Relaxed structures from a DFT study of the reaction C3H9OSi* + H* → C3H10OSi at a full inhibitor layer of (dimethylamino)trimethylsilane (bound by SiMe3(NMe2) + H* → SiC3H9* + C2H7N; 2.8 per nm²) on amorphous SiO2 with 4.1 OH per nm²

They can include metastable forms and reference structures, such as a clean host or a free molecule. Learned potentials proposed many of the starting structures, and made any amorphous part.

A slab (C9H34O59Si32), relaxed in r2SCAN+rVV10 with the first 34 atoms held:
134
Lattice="12.0481 0 0 -0.1842 12.0409 0 0 0 30" pbc="T T F"
H 6.495 8.504 6
H 1.397 2.37 6.221
H 5.891 4.253 6.189
H 11.44 11.547 6.235
O 0.269 11.591 6.618
O 0.771 2.226 6.933
O 8.161 3.645 7.092
H 10.633 4.226 7.212
Si 6.606 3.958 7.436
Si 6.571 8.685 7.449
Si 0.771 0.764 7.654
O 7.192 10.182 7.744
H 2.94 4.14 7.884
Si 9.444 3.98 8.027
O 5.941 2.668 8.148
O 7.549 7.546 8.092
O 5.076 8.57 8.086
O 2.237 0.405 8.21
O 6.488 5.182 8.481
O 9.145 0.083 8.704
O 11.695 0.874 8.784
O 9.067 5.368 8.81
O 3.884 10.753 8.875
O 9.703 2.679 8.951
Si 7.654 6.183 8.968
Si 7.948 10.878 9.001
Si 3.326 0.06 9.346
Si 10.2 1.178 9.301
Si 4.285 9.267 9.312
O 8.806 9.659 9.647
O 2.968 8.441 9.835
O 6.863 11.426 10.101
O 5.329 9.28 10.562
O 2.308 11.819 10.685
Si 3.084 4.311 9.332
O 3.14 5.901 9.512
Si 5.375 2.488 9.63
O 4.473 1.153 9.665
O 4.431 3.727 10.015
O 1.865 3.613 10.132
O 6.706 2.574 10.526
O 7.358 6.398 10.551
Si 2.863 7.037 10.596
O 10.444 1.155 10.895
O 1.393 6.761 11.231
Si 9.084 9.468 11.257
O 11.813 3.366 11.512
O 10.54 10.066 11.558
Si 7.72 2.449 11.748
O 9.143 3.241 11.725
Si 1.377 3.352 11.652
O 4.064 7.135 11.69
Si 7.098 11.584 11.719
O 8.973 7.949 11.8
O 8.135 0.895 11.88
Si 10.56 2.434 11.888
Si 7.685 6.973 12.029
Si 5.013 8.438 11.97
Si 1.946 0.312 12.096
O 7.99 10.306 12.119
O 1.983 1.942 12.201
O 0.237 11.901 12.26
O 6.413 7.864 12.546
O 1.819 4.602 12.622
Si 1.177 6.106 12.706
Si 11.325 10.732 12.795
O 5.886 11.768 12.798
O 4.227 9.393 13.021
O 6.916 2.872 13.062
O 8.004 5.837 13.144
O 2.628 11.583 13.211
O 11.716 5.962 13.291
O 10.85 1.966 13.404
O 0.19 9.538 13.39
O 1.846 7.255 13.664
O 10.292 11.43 13.849
Si 3.383 10.389 13.996
Si 1.048 8.531 14.319
Si 10.214 0.898 14.443
Si 7.438 2.407 14.525
Si 5.843 11.895 14.456
O 8.673 1.363 14.589
Si 8.263 5.428 14.717
H 8.685 8.584 14.789
O 2.286 9.494 14.844
Si 11.375 6.239 14.876
O 4.432 11.216 14.929
O 6.201 1.41 14.999
O 7.954 3.852 15.111
O 9.802 5.888 15.063
O 7.022 10.993 15.055
H 1.805 0.417 15.249
O 11.908 7.79 15.199
H 9.734 9.683 15.649
H 1.556 2.107 15.676
O 7.229 6.206 15.688
H 7.229 7.165 15.672
C 8.869 9.031 15.772
O 10.855 0.978 15.901
O 0.213 5.311 15.855
H 5.529 8.454 15.891
C 1.62 1.096 16.085
H 2.783 7.063 16.342
Si 7.411 10.035 16.337
H -0.115 10.238 16.322
H 9.15 8.239 16.47
H 2.496 1.048 16.736
C 5.934 8.974 16.766
Si 0.043 0.6 16.93
H 2.835 3.993 16.87
C 2.127 7.086 17.216
H 1.581 8.031 17.218
H 5.126 9.596 17.159
Si 1.01 5.593 17.295
C -0.142 10.805 17.254
H 6.174 8.222 17.521
H 8.666 11.822 17.474
C 2.099 4.137 17.664
H 1.553 3.205 17.789
H 0.737 10.518 17.838
H 11.018 10.487 17.805
C 7.877 11.127 17.771
H 2.775 7.082 18.097
H 7.023 11.718 18.111
H 11.511 2.559 18.336
H 11.165 6.757 18.365
C 11.713 1.502 18.514
H 2.648 4.329 18.59
C 11.749 5.86 18.594
H 8.239 10.544 18.622
H 11.054 5.019 18.651
H 10.82 1.07 18.973
H 0.48 1.428 19.237
H 0.142 6 19.584
